Relaxed structures: P-3m1 SrMg2Bi2(10-11) on Fddd BaAu2P4(111)

3 cells of SrMg2Bi2(10-11) on 2 of BaAu2P4(111), with [01-1-1] along [1-10]; the film is strained by +1.1% and −4.8% in the plane and +1.0% along its normal. The learned potential PET-MAD placed the film on the substrate, for up to three pairs of terminations. DFT then relaxed up to 6 Å on each side of the interface, with the rest of the substrate held and the rest of the film rigid, and the same atoms of each slab alone.

The interface (40 Au, 20 Ba, 36 Bi, 36 Mg, 80 P and 18 Sr atoms), relaxed in r2SCAN+rVV10:
230
Lattice="11.027 0 0 1.9262 11.2427 0 0 0 60.48" pbc="T T F"
Au 0.475 2.021 6.768
Au 5.988 2.021 6.768
P 3.309 9.566 7.402
P 8.823 9.566 7.402
Ba 6.408 5.315 7.91
Ba 11.922 5.315 7.91
Au 6.781 8.837 8.121
Au 12.294 8.837 8.121
P 4.582 8.834 8.905
P 10.096 8.834 8.905
P 0.467 1.458 8.979
P 5.98 1.458 8.979
P 3.194 3.546 9.319
P 8.708 3.546 9.319
P 2.58 1.452 9.491
P 8.093 1.452 9.491
P 3.921 6.835 9.563
P 9.435 6.835 9.563
P 5.243 3.307 9.985
P 10.757 3.307 9.985
Au 1.791 6.881 10.572
Au 7.304 6.881 10.572
Ba 6.9 10.236 11.24
Ba 12.414 10.236 11.24
P 5.125 6.404 11.352
P 10.639 6.404 11.352
Au 2.292 0.895 11.772
Au 7.805 0.895 11.772
Au 5.155 2.462 12.175
Au 10.669 2.462 12.175
Ba 2.456 4.302 12.605
Ba 7.97 4.302 12.605
P 4.622 8.168 12.584
P 10.136 8.168 12.584
Au 2.456 7.777 13.44
Au 7.97 7.777 13.44
P 2.228 0.104 14.005
P 7.741 0.104 14.005
P 5.804 7.736 14.381
P 11.317 7.736 14.381
P 4.984 2.091 14.483
P 10.498 2.091 14.483
P 6.272 11.213 14.56
P 11.786 11.213 14.56
P 5.453 5.568 14.662
P 10.966 5.568 14.662
P 1.589 1.957 15.037
P 7.103 1.957 15.037
Au 3.287 5.527 15.603
Au 8.8 5.527 15.603
Ba 3.287 9.002 16.438
Ba 8.8 9.002 16.438
P 1.121 5.135 16.459
P 6.635 5.135 16.459
Au 6.044 10.841 16.881
Au 11.557 10.841 16.881
Au 1.361 1.234 17.274
Au 6.874 1.234 17.274
Ba 4.117 3.073 17.716
Ba 9.631 3.073 17.716
P 6.283 6.939 17.695
P 11.797 6.939 17.695
Au 4.117 6.548 18.552
Au 9.631 6.548 18.552
P 5.815 10.118 19.117
P 11.328 10.118 19.117
P 1.952 6.507 19.492
P 7.465 6.507 19.492
P 1.132 0.861 19.595
P 6.645 0.861 19.595
P 2.42 9.984 19.671
P 7.933 9.984 19.671
P 1.6 4.338 19.774
P 7.114 4.338 19.774
P 3.251 0.728 20.149
P 8.764 0.728 20.149
Au 4.948 4.298 20.714
Au 10.461 4.298 20.714
Ba 4.948 7.773 21.55
Ba 10.462 7.773 21.55
P 2.782 3.906 21.571
P 8.296 3.906 21.571
Au 2.191 9.612 21.992
Au 7.705 9.612 21.992
Au 3.022 0.004 22.385
Au 8.535 0.004 22.385
Ba 5.779 1.844 22.828
Ba 11.292 1.844 22.828
P 2.431 5.71 22.807
P 7.944 5.71 22.807
Au 5.779 5.318 23.663
Au 11.292 5.318 23.663
P 1.962 8.888 24.229
P 7.476 8.888 24.229
P 3.613 5.278 24.604
P 9.126 5.278 24.604
P 4.719 10.875 24.706
P 10.233 10.875 24.706
P 4.081 8.755 24.783
P 9.595 8.755 24.783
P 3.261 3.109 24.885
P 8.775 3.109 24.885
P 6.838 10.741 25.261
P 12.351 10.741 25.261
Au 1.096 3.069 25.826
Au 6.609 3.069 25.826
P 4.443 2.677 26.682
P 9.957 2.677 26.682
Ba 6.609 6.543 26.661
Ba 12.123 6.543 26.661
Au 3.908 8.416 27.104
Au 9.456 8.4 27.126
Au 6.636 10.002 27.496
Au 12.206 9.999 27.562
P 9.548 4.561 27.781
Ba 7.491 0.604 27.93
P 4.111 4.467 27.916
Ba 1.936 0.62 28.031
Au 1.869 4.069 28.579
Au 7.416 4.066 28.662
P 3.826 7.654 29.319
P 9.36 7.705 29.38
P 10.739 4.237 29.582
P 5.305 3.982 29.704
P 6.527 9.533 29.807
P 5.927 7.365 29.88
P 12.102 9.582 29.939
P 10.397 2.119 30.036
P 4.958 1.823 30.077
P 11.367 7.503 30.198
P 8.658 9.562 30.351
P 3.211 9.46 30.459
Au 2.777 1.829 30.935
Au 8.258 1.983 30.997
Ba 2.685 5.434 31.189
Ba 8.177 5.468 31.465
P 0.631 2.015 31.819
P 6.109 1.45 31.895
Mg 5.673 8.375 32.209
Mg 12.759 10.958 32.325
Au 8.403 8.863 32.58
Au 3.078 8.57 32.747
Mg 8.091 2.179 33.675
Bi 5.379 3.523 33.71
Bi 10.491 10.643 34.101
Sr 2.092 3.138 34.346
Bi 2.866 6.388 34.428
Sr 10.656 7.342 34.441
Sr 7.167 11.182 34.449
Bi 9.985 4.011 34.64
Bi 3.891 11.137 34.627
Bi 7.088 7.652 34.702
Mg 7.426 4.867 35.503
Mg 10.478 1.054 35.556
Mg 4.36 8.533 35.554
Mg 5.225 2.895 36.894
Mg 10.202 10.362 37
Mg 2.183 6.574 37.187
Bi 5.659 0.105 37.793
Bi 2.615 3.763 37.798
Bi 10.591 7.566 37.825
Sr 2.373 0.406 38.075
Sr 10.364 4.182 38.079
Sr 7.344 7.981 38.152
Bi 10.137 0.828 38.441
Bi 7.103 4.575 38.441
Bi 4.069 8.323 38.441
Mg 7.524 1.773 39.238
Mg 4.49 5.52 39.238
Mg 12.483 9.268 39.238
Mg 2.312 3.538 40.736
Mg 10.306 7.286 40.736
Mg 7.272 11.033 40.736
Bi 2.731 0.734 41.53
Bi 10.724 4.481 41.53
Bi 7.691 8.229 41.53
Sr 10.493 1.114 41.841
Sr 7.459 4.861 41.841
Sr 4.426 8.609 41.841
Bi 7.228 1.493 42.156
Bi 4.195 5.241 42.156
Bi 12.188 8.989 42.156
Mg 4.615 2.438 42.953
Mg 1.581 6.186 42.953
Mg 9.575 9.934 42.953
Mg 2.438 0.457 44.451
Mg 10.431 4.204 44.451
Mg 7.398 7.952 44.451
Bi 10.849 1.399 45.245
Bi 7.816 5.147 45.245
Bi 4.782 8.895 45.245
Sr 7.584 1.78 45.557
Sr 4.551 5.527 45.557
Sr 12.544 9.275 45.557
Bi 4.32 2.159 45.872
Bi 1.286 5.907 45.872
Bi 9.28 9.654 45.872
Mg 1.707 3.104 46.668
Mg 9.7 6.852 46.668
Mg 6.666 10.599 46.668
Mg 10.556 1.123 48.167
Mg 7.523 4.87 48.167
Mg 4.489 8.618 48.167
Bi 7.941 2.065 48.961
Bi 4.907 5.813 48.961
Bi 1.874 9.56 48.961
Sr 4.676 2.446 49.272
Sr 1.642 6.193 49.272
Sr 9.636 9.941 49.272
Bi 1.391 2.815 49.6
Bi 9.384 6.563 49.6
Bi 6.351 10.31 49.6
Mg 1.801 0.012 50.458
Mg 9.794 3.76 50.458
Mg 6.761 7.507 50.458
Mg 7.586 1.76 51.864
Mg 4.553 5.507 51.864
Mg 12.546 9.255 51.864
Bi 4.996 2.723 52.719
Bi 1.963 6.471 52.719
Bi 9.956 10.218 52.719
Sr 1.775 3.137 52.954
Sr 9.768 6.885 52.954
Sr 6.735 10.632 52.954
Bi 9.545 3.492 53.425
Bi 6.512 7.239 53.425
Bi 3.478 10.987 53.425
Mg 9.953 0.69 53.74
Mg 6.919 4.437 53.74
Mg 3.886 8.185 53.74

The slab of Fddd BaAu2P4(111) alone (40 Au, 20 Ba and 80 P atoms), relaxed in r2SCAN+rVV10:
140
Lattice="11.027 0 0 1.9262 11.2427 0 0 0 40.32" pbc="T T F"
Au 0.475 2.021 7.291
Au 5.988 2.021 7.291
P 3.309 9.566 7.926
P 8.823 9.566 7.926
Ba 6.408 5.315 8.433
Ba 11.922 5.315 8.433
Au 6.781 8.837 8.645
Au 12.294 8.837 8.645
P 4.582 8.834 9.428
P 10.096 8.834 9.428
P 0.467 1.458 9.502
P 5.98 1.458 9.502
P 3.194 3.546 9.842
P 8.708 3.546 9.842
P 2.58 1.452 10.015
P 8.093 1.452 10.015
P 3.921 6.835 10.086
P 9.435 6.835 10.086
P 5.243 3.307 10.509
P 10.757 3.307 10.509
Au 1.791 6.881 11.095
Au 7.304 6.881 11.095
Ba 6.9 10.236 11.763
Ba 12.414 10.236 11.763
P 5.125 6.404 11.875
P 10.639 6.404 11.875
Au 2.292 0.895 12.295
Au 7.805 0.895 12.295
Au 5.155 2.462 12.699
Au 10.669 2.462 12.699
Ba 2.456 4.302 13.128
Ba 7.97 4.302 13.128
P 4.622 8.168 13.107
P 10.136 8.168 13.107
Au 2.456 7.777 13.963
Au 7.97 7.777 13.963
P 2.228 0.104 14.529
P 7.741 0.104 14.529
P 5.804 7.736 14.904
P 11.317 7.736 14.904
P 4.984 2.091 15.006
P 10.498 2.091 15.006
P 6.272 11.213 15.083
P 11.786 11.213 15.083
P 5.453 5.568 15.185
P 10.966 5.568 15.185
P 1.589 1.957 15.561
P 7.103 1.957 15.561
Au 3.287 5.527 16.126
Au 8.8 5.527 16.126
P 1.121 5.135 16.982
P 6.635 5.135 16.982
Ba 3.287 9.002 16.962
Ba 8.8 9.002 16.962
Au 6.044 10.841 17.404
Au 11.557 10.841 17.404
Au 1.361 1.234 17.797
Au 6.874 1.234 17.797
Ba 4.117 3.073 18.239
Ba 9.631 3.073 18.239
P 6.283 6.939 18.219
P 11.797 6.939 18.219
Au 4.117 6.548 19.075
Au 9.631 6.548 19.075
P 5.815 10.118 19.64
P 11.328 10.118 19.64
P 1.952 6.507 20.016
P 7.465 6.507 20.016
P 1.132 0.861 20.118
P 6.645 0.861 20.118
P 2.42 9.984 20.195
P 7.933 9.984 20.195
P 1.6 4.338 20.297
P 7.114 4.338 20.297
P 3.251 0.728 20.672
P 8.764 0.728 20.672
Au 4.948 4.298 21.238
Au 10.461 4.298 21.238
P 2.782 3.906 22.094
P 8.296 3.906 22.094
Ba 4.948 7.773 22.073
Ba 10.462 7.773 22.073
Au 2.191 9.612 22.516
Au 7.705 9.612 22.516
Au 3.022 0.004 22.909
Au 8.535 0.004 22.909
P 2.431 5.71 23.33
P 7.944 5.71 23.33
Ba 5.779 1.844 23.351
Ba 11.292 1.844 23.351
Au 5.779 5.318 24.187
Au 11.292 5.318 24.187
P 1.962 8.888 24.752
P 7.476 8.888 24.752
P 3.613 5.278 25.127
P 9.126 5.278 25.127
P 4.719 10.875 25.23
P 10.233 10.875 25.23
P 4.081 8.755 25.306
P 9.595 8.755 25.306
P 3.261 3.109 25.408
P 8.775 3.109 25.408
P 6.838 10.741 25.784
P 12.351 10.741 25.784
Au 1.096 3.069 26.349
Au 6.609 3.069 26.349
P 4.443 2.677 27.206
P 9.957 2.677 27.206
Ba 6.609 6.543 27.185
Ba 12.123 6.543 27.185
Au 3.871 8.432 27.63
Au 9.397 8.43 27.62
Au 6.748 9.961 28.024
Au 12.252 10.051 28.049
P 4.065 4.481 28.428
P 9.486 4.494 28.4
Ba 2.188 0.609 28.528
Ba 7.507 0.667 28.684
Au 1.879 4.028 29.187
Au 7.341 4.038 29.273
P 9.304 7.641 29.829
P 3.738 7.665 29.856
P 10.762 4.265 30.139
P 5.186 3.952 30.249
P 6.442 9.48 30.337
P 5.811 7.381 30.431
P 11.374 7.486 30.424
P 11.968 9.61 30.372
P 4.705 1.803 30.527
P 8.562 9.489 30.794
P 3.055 9.525 30.856
P 10.204 2.706 31.531
Au 2.588 2.146 31.552
Au 7.998 2.179 31.734
Ba 2.509 5.577 31.9
Ba 8.152 5.686 31.933
P 5.996 1.167 32.125
P 0.682 2.335 32.908
Au 3.137 8.756 33.017
Au 8.744 8.886 32.996

The strained slab of P-3m1 SrMg2Bi2(10-11) alone (36 Bi, 36 Mg and 18 Sr atoms), relaxed in r2SCAN+rVV10:
90
Lattice="11.027 0 0 1.9262 11.2427 0 0 0 33.6" pbc="T T F"
Mg 8.132 2.19 6.771
Mg 5.098 5.938 6.771
Mg 2.064 9.685 6.771
Bi 5.499 3.129 7.086
Bi 2.466 6.876 7.086
Bi 10.459 10.624 7.086
Sr 2.255 3.498 7.587
Sr 10.249 7.246 7.587
Sr 7.215 10.994 7.587
Bi 2.069 0.163 7.761
Bi 10.062 3.91 7.761
Bi 7.029 7.658 7.761
Mg 10.497 1.117 8.65
Mg 7.463 4.865 8.65
Mg 4.429 8.612 8.65
Mg 5.252 2.87 10.068
Mg 2.219 6.618 10.068
Mg 10.212 10.365 10.068
Bi 5.665 0.068 10.907
Bi 2.631 3.816 10.907
Bi 10.625 7.563 10.907
Sr 2.384 0.432 11.211
Sr 10.377 4.179 11.211
Sr 7.343 7.927 11.211
Bi 10.144 0.82 11.545
Bi 7.111 4.568 11.545
Bi 4.077 8.315 11.545
Mg 7.531 1.765 12.342
Mg 4.498 5.513 12.342
Mg 12.491 9.26 12.342
Mg 2.32 3.531 13.84
Mg 10.314 7.278 13.84
Mg 7.28 11.026 13.84
Bi 2.738 0.726 14.634
Bi 10.732 4.474 14.634
Bi 7.698 8.221 14.634
Sr 10.5 1.106 14.945
Sr 7.467 4.854 14.945
Sr 4.433 8.601 14.945
Bi 7.236 1.486 15.261
Bi 4.202 5.234 15.261
Bi 12.196 8.981 15.261
Mg 4.623 2.431 16.057
Mg 1.589 6.178 16.057
Mg 9.583 9.926 16.057
Mg 2.445 0.449 17.555
Mg 10.439 4.197 17.555
Mg 7.405 7.944 17.555
Bi 10.857 1.392 18.35
Bi 7.823 5.139 18.35
Bi 4.79 8.887 18.35
Sr 7.592 1.772 18.661
Sr 4.558 5.52 18.661
Sr 12.552 9.267 18.661
Bi 4.327 2.152 18.976
Bi 1.294 5.899 18.976
Bi 9.287 9.647 18.976
Mg 1.714 3.097 19.772
Mg 9.708 6.844 19.772
Mg 6.674 10.592 19.772
Mg 10.564 1.115 21.271
Mg 7.53 4.863 21.271
Mg 4.497 8.61 21.271
Bi 7.949 2.058 22.065
Bi 4.915 5.805 22.065
Bi 1.881 9.553 22.065
Sr 4.684 2.438 22.376
Sr 1.65 6.186 22.376
Sr 9.643 9.933 22.376
Bi 1.398 2.808 22.704
Bi 9.392 6.555 22.704
Bi 6.358 10.303 22.704
Mg 1.809 0.005 23.562
Mg 9.802 3.752 23.562
Mg 6.769 7.5 23.562
Mg 7.594 1.752 24.968
Mg 4.56 5.5 24.968
Mg 12.554 9.247 24.968
Bi 5.004 2.716 25.823
Bi 1.97 6.463 25.823
Bi 9.964 10.211 25.823
Sr 1.782 3.13 26.058
Sr 9.776 6.877 26.058
Sr 6.742 10.625 26.058
Bi 9.553 3.484 26.53
Bi 6.519 7.232 26.53
Bi 3.486 10.98 26.53
Mg 9.961 0.682 26.845
Mg 6.927 4.43 26.845
Mg 3.893 8.177 26.845

The interface (40 Au, 20 Ba, 36 Bi, 36 Mg, 80 P and 18 Sr atoms), relaxed in r2SCAN+rVV10:
230
Lattice="11.027 0 0 1.9262 11.2427 0 0 0 60.48" pbc="T T F"
Au 3.5 3.47 6.809
Au 9.014 3.47 6.809
P 3.28 9.191 6.988
P 8.794 9.191 6.988
Ba 6.294 5.091 7.647
Ba 11.807 5.091 7.647
Au 6.766 8.537 7.787
Au 12.28 8.537 7.787
P 0.468 1.194 8.333
P 5.982 1.194 8.333
P 4.553 8.512 8.497
P 10.066 8.512 8.497
P 2.473 1.011 9.146
P 7.986 1.011 9.146
P 3.22 3.056 9.122
P 8.734 3.056 9.122
P 3.869 6.628 9.392
P 9.382 6.628 9.392
P 5.318 2.824 9.645
P 10.831 2.824 9.645
Au 1.726 6.766 10.328
Au 7.24 6.766 10.328
Ba 6.921 10.262 10.734
Ba 12.435 10.262 10.734
P 5.085 6.342 11.18
P 10.599 6.342 11.18
Au 2.302 0.798 11.519
Au 7.816 0.798 11.519
Au 5.156 2.35 11.931
Au 10.67 2.35 11.931
Ba 2.456 4.302 12.378
Ba 7.97 4.302 12.378
P 4.622 8.168 12.357
P 10.136 8.168 12.357
Au 2.456 7.777 13.213
Au 7.97 7.777 13.213
P 2.228 0.104 13.779
P 7.741 0.104 13.779
P 5.804 7.736 14.154
P 11.317 7.736 14.154
P 4.984 2.091 14.256
P 10.498 2.091 14.256
P 6.272 11.213 14.333
P 11.786 11.213 14.333
P 5.453 5.568 14.435
P 10.966 5.568 14.435
P 1.589 1.957 14.811
P 7.103 1.957 14.811
Au 3.287 5.527 15.376
Au 8.8 5.527 15.376
P 1.121 5.135 16.232
P 6.635 5.135 16.232
Ba 3.287 9.002 16.212
Ba 8.8 9.002 16.212
Au 6.044 10.841 16.654
Au 11.557 10.841 16.654
Au 1.361 1.234 17.047
Au 6.874 1.234 17.047
Ba 4.117 3.073 17.489
Ba 9.631 3.073 17.489
P 6.283 6.939 17.469
P 11.797 6.939 17.469
Au 4.117 6.548 18.325
Au 9.631 6.548 18.325
P 5.815 10.118 18.89
P 11.328 10.118 18.89
P 1.952 6.507 19.266
P 7.465 6.507 19.266
P 1.132 0.861 19.368
P 6.645 0.861 19.368
P 2.42 9.984 19.445
P 7.933 9.984 19.445
P 1.6 4.338 19.547
P 7.114 4.338 19.547
P 3.251 0.728 19.922
P 8.764 0.728 19.922
Au 4.948 4.298 20.488
Au 10.461 4.298 20.488
P 2.782 3.906 21.344
P 8.296 3.906 21.344
Ba 4.948 7.773 21.323
Ba 10.462 7.773 21.323
Au 2.191 9.612 21.766
Au 7.705 9.612 21.766
Au 3.022 0.004 22.159
Au 8.535 0.004 22.159
Ba 5.779 1.844 22.601
Ba 11.292 1.844 22.601
P 2.431 5.71 22.58
P 7.944 5.71 22.58
Au 5.779 5.318 23.437
Au 11.292 5.318 23.437
P 1.962 8.888 24.002
P 7.476 8.888 24.002
P 3.613 5.278 24.377
P 9.126 5.278 24.377
P 4.719 10.875 24.48
P 10.233 10.875 24.48
P 4.081 8.755 24.556
P 9.595 8.755 24.556
P 3.261 3.109 24.658
P 8.775 3.109 24.658
P 6.838 10.741 25.034
P 12.351 10.741 25.034
Au 1.096 3.069 25.599
Au 6.609 3.069 25.599
Ba 6.609 6.543 26.435
Ba 12.123 6.543 26.435
P 4.443 2.677 26.455
P 9.957 2.677 26.455
Au 3.831 8.429 26.901
Au 9.354 8.484 26.956
Au 12.091 10.012 27.248
Au 6.583 9.931 27.269
Ba 7.371 0.566 27.555
P 9.591 4.548 27.612
Ba 1.933 0.612 27.808
P 4.194 4.414 27.764
Au 7.462 3.972 28.432
Au 1.93 4.073 28.361
P 3.486 7.828 29.172
P 9.114 7.967 29.292
P 10.819 4.204 29.401
P 5.392 3.705 29.51
P 4.883 1.531 29.555
P 6.18 9.583 29.584
P 11.84 9.805 29.565
P 5.593 7.454 29.703
P 11.212 7.718 29.845
P 10.608 2.069 29.921
P 2.924 9.745 30.154
Au 8.442 1.521 30.555
P 8.121 9.521 30.594
Au 2.893 1.708 30.784
P 6.312 0.548 30.944
Ba 2.788 5.317 30.996
Ba 8.291 5.092 31.286
P 0.777 1.941 31.737
Au 5.901 7.285 32.049
Au 11.777 7.753 32.156
Mg 2.297 10.683 32.481
Mg 7.963 1.663 33.269
Sr 7.056 10.58 33.57
Bi 5.335 2.8 33.793
Bi 10.536 10.152 33.817
Mg 4.874 5.531 33.94
Bi 2.29 6.54 34.201
Sr 2.003 3.04 34.338
Bi 9.781 3.526 34.478
Sr 10.13 6.873 34.625
Bi 6.878 7.341 34.667
Bi 3.982 11.05 34.762
Mg 10.375 0.646 35.444
Mg 7.282 4.361 35.496
Mg 4.136 8.374 35.497
Mg 5.04 2.453 36.827
Mg 10.028 10.03 36.822
Mg 1.97 6.217 37.079
Bi 2.438 3.429 37.735
Bi 7.415 10.93 37.653
Bi 10.383 7.208 37.812
Sr 10.171 3.782 38.009
Sr 2.223 0.073 38.077
Sr 7.128 7.601 38.124
Bi 9.945 0.447 38.374
Bi 6.912 4.195 38.374
Bi 3.878 7.942 38.374
Mg 7.332 1.392 39.17
Mg 4.298 5.14 39.17
Mg 12.292 8.887 39.17
Mg 2.121 3.158 40.669
Mg 10.114 6.906 40.669
Mg 7.081 10.653 40.669
Bi 2.539 0.353 41.463
Bi 10.533 4.101 41.463
Bi 7.499 7.848 41.463
Sr 10.301 0.734 41.774
Sr 7.268 4.481 41.774
Sr 4.234 8.229 41.774
Bi 7.037 1.113 42.089
Bi 4.003 4.861 42.089
Bi 11.997 8.608 42.089
Mg 4.424 2.058 42.886
Mg 1.39 5.806 42.886
Mg 9.383 9.553 42.886
Mg 2.246 0.076 44.384
Mg 10.24 3.824 44.384
Mg 7.206 7.572 44.384
Bi 10.658 1.019 45.178
Bi 7.624 4.767 45.178
Bi 4.591 8.514 45.178
Sr 7.393 1.399 45.49
Sr 4.359 5.147 45.49
Sr 12.353 8.895 45.49
Bi 4.128 1.779 45.805
Bi 1.095 5.527 45.805
Bi 9.088 9.274 45.805
Mg 1.515 2.724 46.601
Mg 9.509 6.472 46.601
Mg 6.475 10.219 46.601
Mg 10.365 0.742 48.099
Mg 7.331 4.49 48.099
Mg 4.298 8.238 48.099
Bi 7.75 1.685 48.894
Bi 4.716 5.433 48.894
Bi 1.682 9.18 48.894
Sr 4.484 2.065 49.205
Sr 1.451 5.813 49.205
Sr 9.444 9.56 49.205
Bi 1.199 2.435 49.532
Bi 9.193 6.183 49.532
Bi 6.159 9.93 49.532
Mg 9.603 3.38 50.391
Mg 6.57 7.127 50.391
Mg 3.536 10.875 50.391
Mg 7.395 1.38 51.797
Mg 4.361 5.127 51.797
Mg 12.355 8.875 51.797
Bi 4.805 2.343 52.652
Bi 1.771 6.09 52.652
Bi 9.765 9.838 52.652
Sr 1.583 2.757 52.887
Sr 9.577 6.505 52.887
Sr 6.543 10.252 52.887
Bi 9.354 3.112 53.358
Bi 6.32 6.859 53.358
Bi 3.287 10.607 53.358
Mg 9.762 0.309 53.673
Mg 6.728 4.057 53.673
Mg 3.694 7.804 53.673

The interface (40 Au, 20 Ba, 36 Bi, 36 Mg, 80 P and 18 Sr atoms), relaxed in r2SCAN+rVV10:
230
Lattice="11.027 0 0 1.9262 11.2427 0 0 0 60.48" pbc="T T F"
Ba 3.819 0.257 6.656
Ba 9.332 0.257 6.656
Au 3.313 3.715 7.027
Au 8.826 3.715 7.027
P 3.291 9.38 6.99
P 8.804 9.38 6.99
Au 6.753 8.671 7.82
Au 12.266 8.671 7.82
P 0.64 1.189 8.54
P 6.153 1.189 8.54
P 4.542 8.723 8.602
P 10.055 8.723 8.602
P 3.421 3.193 9.245
P 8.935 3.193 9.245
P 2.655 1.099 9.316
P 8.168 1.099 9.316
P 3.82 6.772 9.307
P 9.334 6.772 9.307
P 5.539 2.981 9.668
P 11.053 2.981 9.668
Au 1.653 6.793 10.166
Au 7.166 6.793 10.166
Ba 7.093 10.14 10.955
Ba 12.607 10.14 10.955
P 5.033 6.391 11.084
P 10.546 6.391 11.084
Au 2.43 0.801 11.603
Au 7.944 0.801 11.603
Au 5.19 2.382 11.932
Au 10.703 2.382 11.932
Ba 2.456 4.302 12.398
Ba 7.97 4.302 12.398
P 4.622 8.168 12.377
P 10.136 8.168 12.377
Au 2.456 7.777 13.233
Au 7.97 7.777 13.233
P 2.228 0.104 13.798
P 7.741 0.104 13.798
P 5.804 7.736 14.174
P 11.317 7.736 14.174
P 4.984 2.091 14.276
P 10.498 2.091 14.276
P 6.272 11.213 14.353
P 11.786 11.213 14.353
P 5.453 5.568 14.455
P 10.966 5.568 14.455
P 1.589 1.957 14.831
P 7.103 1.957 14.831
Au 3.287 5.527 15.396
Au 8.8 5.527 15.396
Ba 3.287 9.002 16.231
Ba 8.8 9.002 16.231
P 1.121 5.135 16.252
P 6.635 5.135 16.252
Au 6.044 10.841 16.674
Au 11.557 10.841 16.674
Au 1.361 1.234 17.067
Au 6.874 1.234 17.067
Ba 4.117 3.073 17.509
Ba 9.631 3.073 17.509
P 6.283 6.939 17.488
P 11.797 6.939 17.488
Au 4.117 6.548 18.345
Au 9.631 6.548 18.345
P 5.815 10.118 18.91
P 11.328 10.118 18.91
P 1.952 6.507 19.285
P 7.465 6.507 19.285
P 1.132 0.861 19.388
P 6.645 0.861 19.388
P 2.42 9.984 19.464
P 7.933 9.984 19.464
P 1.6 4.338 19.567
P 7.114 4.338 19.567
P 3.251 0.728 19.942
P 8.764 0.728 19.942
Au 4.948 4.298 20.507
Au 10.461 4.298 20.507
Ba 4.948 7.773 21.343
Ba 10.462 7.773 21.343
P 2.782 3.906 21.364
P 8.296 3.906 21.364
Au 2.191 9.612 21.785
Au 7.705 9.612 21.785
Au 3.022 0.004 22.178
Au 8.535 0.004 22.178
Ba 5.779 1.844 22.621
Ba 11.292 1.844 22.621
P 2.431 5.71 22.6
P 7.944 5.71 22.6
Au 5.779 5.318 23.456
Au 11.292 5.318 23.456
P 1.962 8.888 24.022
P 7.476 8.888 24.022
P 3.613 5.278 24.397
P 9.126 5.278 24.397
P 4.719 10.875 24.499
P 10.233 10.875 24.499
P 4.081 8.755 24.576
P 9.595 8.755 24.576
P 3.261 3.109 24.678
P 8.775 3.109 24.678
P 6.838 10.741 25.054
P 12.351 10.741 25.054
Au 1.096 3.069 25.619
Au 6.609 3.069 25.619
P 4.443 2.677 26.475
P 9.957 2.677 26.475
Ba 6.609 6.543 26.455
Ba 12.123 6.543 26.455
Au 3.889 8.346 26.912
Au 9.299 8.388 26.899
Au 11.992 9.848 27.149
Au 6.554 9.892 27.231
Ba 1.888 0.64 27.718
P 4.136 4.488 27.742
Ba 7.383 0.636 27.772
P 9.629 4.483 27.761
Au 2.007 4.125 28.631
Au 7.486 4.126 28.67
P 3.485 7.581 29.133
P 8.896 7.575 29.11
P 11.61 9.288 29.346
P 5.3 3.957 29.541
P 10.886 4.02 29.528
P 10.997 7.182 29.513
P 6.357 9.468 29.521
P 4.957 1.768 29.84
P 5.563 7.387 29.817
P 10.489 1.895 29.868
P 2.64 9.485 29.873
P 8.431 9.459 30.123
Au 8.294 2.089 30.66
Au 2.796 1.914 30.763
Au 11.185 5.839 31.475
P 0.657 1.509 31.616
P 6.229 1.775 31.671
Ba 4.631 10.132 31.917
Ba 11.146 10.62 31.988
Au 5.527 6.687 32.083
Mg 4.659 3.715 32.245
Mg 6.237 0.134 33.634
Mg 11.529 7.399 33.599
Bi 1.23 4.583 33.765
Sr 8.725 5.032 34.048
Bi 8.892 8.537 34.072
Bi 3.736 1.062 34.389
Bi 5.393 5.456 34.606
Sr 0.567 1.44 34.673
Bi 2.374 9.261 34.716
Bi 8.375 1.74 34.795
Sr 5.725 8.752 34.899
Mg 2.8 6.453 35.541
Mg 5.775 2.678 35.606
Mg 10.756 10.233 35.681
Mg 11.613 4.565 36.942
Mg 8.652 8.226 37.058
Mg 3.576 0.746 37.211
Bi 9.019 5.452 37.814
Bi 0.983 1.762 37.955
Bi 6.003 9.172 38.019
Sr 8.757 2.103 38.192
Sr 5.764 5.803 38.214
Sr 2.693 9.58 38.198
Bi 5.507 2.466 38.537
Bi 2.474 6.214 38.537
Bi 10.467 9.961 38.537
Mg 2.894 3.411 39.334
Mg 10.887 7.159 39.334
Mg 7.854 10.906 39.334
Mg 0.717 1.429 40.832
Mg 8.71 5.177 40.832
Mg 5.676 8.925 40.832
Bi 9.128 2.372 41.626
Bi 6.095 6.12 41.626
Bi 3.061 9.867 41.626
Sr 5.863 2.752 41.938
Sr 2.83 6.5 41.938
Sr 10.823 10.248 41.938
Bi 2.599 3.132 42.252
Bi 10.592 6.88 42.252
Bi 7.559 10.627 42.252
Mg 3.019 0.33 43.049
Mg 11.013 4.077 43.049
Mg 7.979 7.825 43.049
Mg 8.835 2.095 44.547
Mg 5.801 5.843 44.547
Mg 2.768 9.591 44.547
Bi 6.22 3.038 45.342
Bi 3.186 6.786 45.342
Bi 11.18 10.533 45.342
Sr 2.955 3.418 45.653
Sr 10.948 7.166 45.653
Sr 7.915 10.914 45.653
Bi 2.724 0.051 45.968
Bi 10.717 3.798 45.968
Bi 7.684 7.546 45.968
Mg 11.138 0.996 46.764
Mg 8.104 4.743 46.764
Mg 5.07 8.491 46.764
Mg 5.927 2.761 48.263
Mg 2.893 6.509 48.263
Mg 10.886 10.256 48.263
Bi 3.311 3.704 49.057
Bi 11.305 7.452 49.057
Bi 8.271 11.199 49.057
Sr 3.08 0.337 49.368
Sr 11.073 4.084 49.368
Sr 8.04 7.832 49.368
Bi 10.822 0.706 49.696
Bi 7.788 4.454 49.696
Bi 4.755 8.201 49.696
Mg 8.198 1.651 50.554
Mg 5.165 5.399 50.554
Mg 2.131 9.146 50.554
Mg 2.957 3.399 51.96
Mg 10.95 7.146 51.96
Mg 7.917 10.894 51.96
Bi 3.4 0.614 52.815
Bi 11.394 4.362 52.815
Bi 8.36 8.109 52.815
Sr 0.179 1.028 53.05
Sr 8.172 4.776 53.05
Sr 5.139 8.524 53.05
Bi 7.949 1.383 53.522
Bi 4.916 5.131 53.522
Bi 1.882 8.878 53.522
Mg 5.323 2.328 53.836
Mg 2.29 6.076 53.836
Mg 10.283 9.823 53.836
